Relaxed point defects in NbVO5 (Pnma)

Each is one defect in a periodic cell, named by the atoms that it adds and removes. Nearby atoms may have rearranged, and its site needn't be the most stable one. Unless it was free, the lattice is the bulk crystal's, which may come from another functional.

Si in place of one V atom (Nb16O80SiV15, charge +2, atomic moments summing to 0.8 μB), loosely relaxed in r2SCAN:
112
Lattice="0 11.1146 6.9835 0 11.1146 -6.9835 -11.9013 0 6.9835" pbc="T T T"
O -0.988 12.504 -4.833
O -3.481 12.505 -3.489
V -1.699 12.505 -3.3
V -1.85 6.964 -3.238
O -1.28 11.121 -2.452
O -1.278 13.891 -2.455
O -1.418 8.363 -2.38
O -1.418 16.649 -2.376
O -1.61 5.57 -2.29
O -4.919 9.752 -1.344
O -4.919 15.259 -1.343
Nb -0.752 4.189 -1.066
Nb -0.595 9.725 -1.077
O -7.327 11.123 -1.09
Nb -0.595 15.283 -1.076
O -2.362 9.818 -0.188
V -7.756 12.504 -0.217
O -2.362 15.185 -0.188
O -2.472 3.989 -0.085
O -11.868 11.098 -0.009
O -0.099 5.572 0.067
V -4.055 9.748 0.143
O -9.458 12.505 0.107
V -4.054 15.265 0.144
O -0.101 19.435 0.068
V -4.165 4.101 0.195
O -4.436 8.329 1.027
O -4.473 11.123 1.034
O -4.478 13.895 1.042
O -4.429 16.688 1.023
O -4.481 5.503 1.079
Nb -11.158 12.503 1.059
O -4.487 19.513 1.084
O -6.898 6.918 1.232
O -6.934 12.503 1.288
O -1.059 12.503 2.175
Nb -5.221 6.986 2.334
O -0.905 7.03 2.322
Nb -5.221 18.023 2.335
O -0.905 17.977 2.323
O -10.429 8.355 2.399
O -10.452 11.146 2.438
Nb -5.268 12.505 2.354
O -10.452 13.861 2.439
Nb -5.047 1.39 2.527
V -10.071 4.183 3.333
O -3.514 6.867 3.296
V -10.026 9.744 3.289
V -10.027 15.263 3.288
O -3.514 18.143 3.296
O -6.051 2.751 3.396
O -5.954 5.545 3.432
O -3.554 12.504 3.37
O -5.957 19.459 3.435
O -5.923 8.331 3.463
O -5.909 11.09 3.45
O -5.913 13.912 3.457
O -5.92 16.672 3.46
O -8.328 9.741 3.569
O -8.328 15.266 3.568
V -1.849 6.931 3.745
V -1.891 12.504 3.727
O -8.409 4.169 3.754
Nb -6.619 4.202 4.58
Nb -6.655 9.734 4.591
O -1.48 11.114 4.585
O -1.481 13.896 4.583
Nb -6.657 15.274 4.592
Nb -6.62 20.806 4.579
O -1.61 8.327 4.69
O -11.026 4.258 4.753
O -10.832 9.692 4.797
O -10.832 15.316 4.797
O -4.969 9.69 5.684
O -4.971 15.319 5.685
O -7.447 8.335 5.847
O -7.367 11.151 5.832
O -7.371 13.86 5.836
O -7.45 16.674 5.845
O -7.325 2.769 5.893
O -7.356 5.551 5.894
Nb -0.752 9.703 5.918
O -7.354 19.458 5.896
Si -7.78 12.504 6.508
V -7.798 6.945 6.766
V -7.799 18.063 6.766
O -2.472 9.902 6.9
O -11.869 2.795 6.975
O -11.873 8.343 7.024
O -11.746 11.14 6.971
O -11.745 13.869 6.973
O -11.873 16.665 7.024
O -9.484 6.89 7.126
O -9.484 18.122 7.126
V -4.166 9.795 7.179
O -9.272 12.5 7.285
O -4.756 11.194 8.015
O -4.759 13.822 8.02
Nb -11.186 6.929 8.135
Nb -11.185 18.079 8.136
O -6.897 6.972 8.215
Nb -11.306 12.503 8.242
O -7.992 12.502 8.177
O -10.428 5.537 9.38
O -10.36 8.332 9.375
O -10.453 11.128 9.443
O -10.45 13.876 9.443
O -10.359 16.674 9.372
V -10.072 9.708 10.317
O -6.049 11.14 10.377
O -8.409 9.724 10.736
O -11.025 9.634 11.739
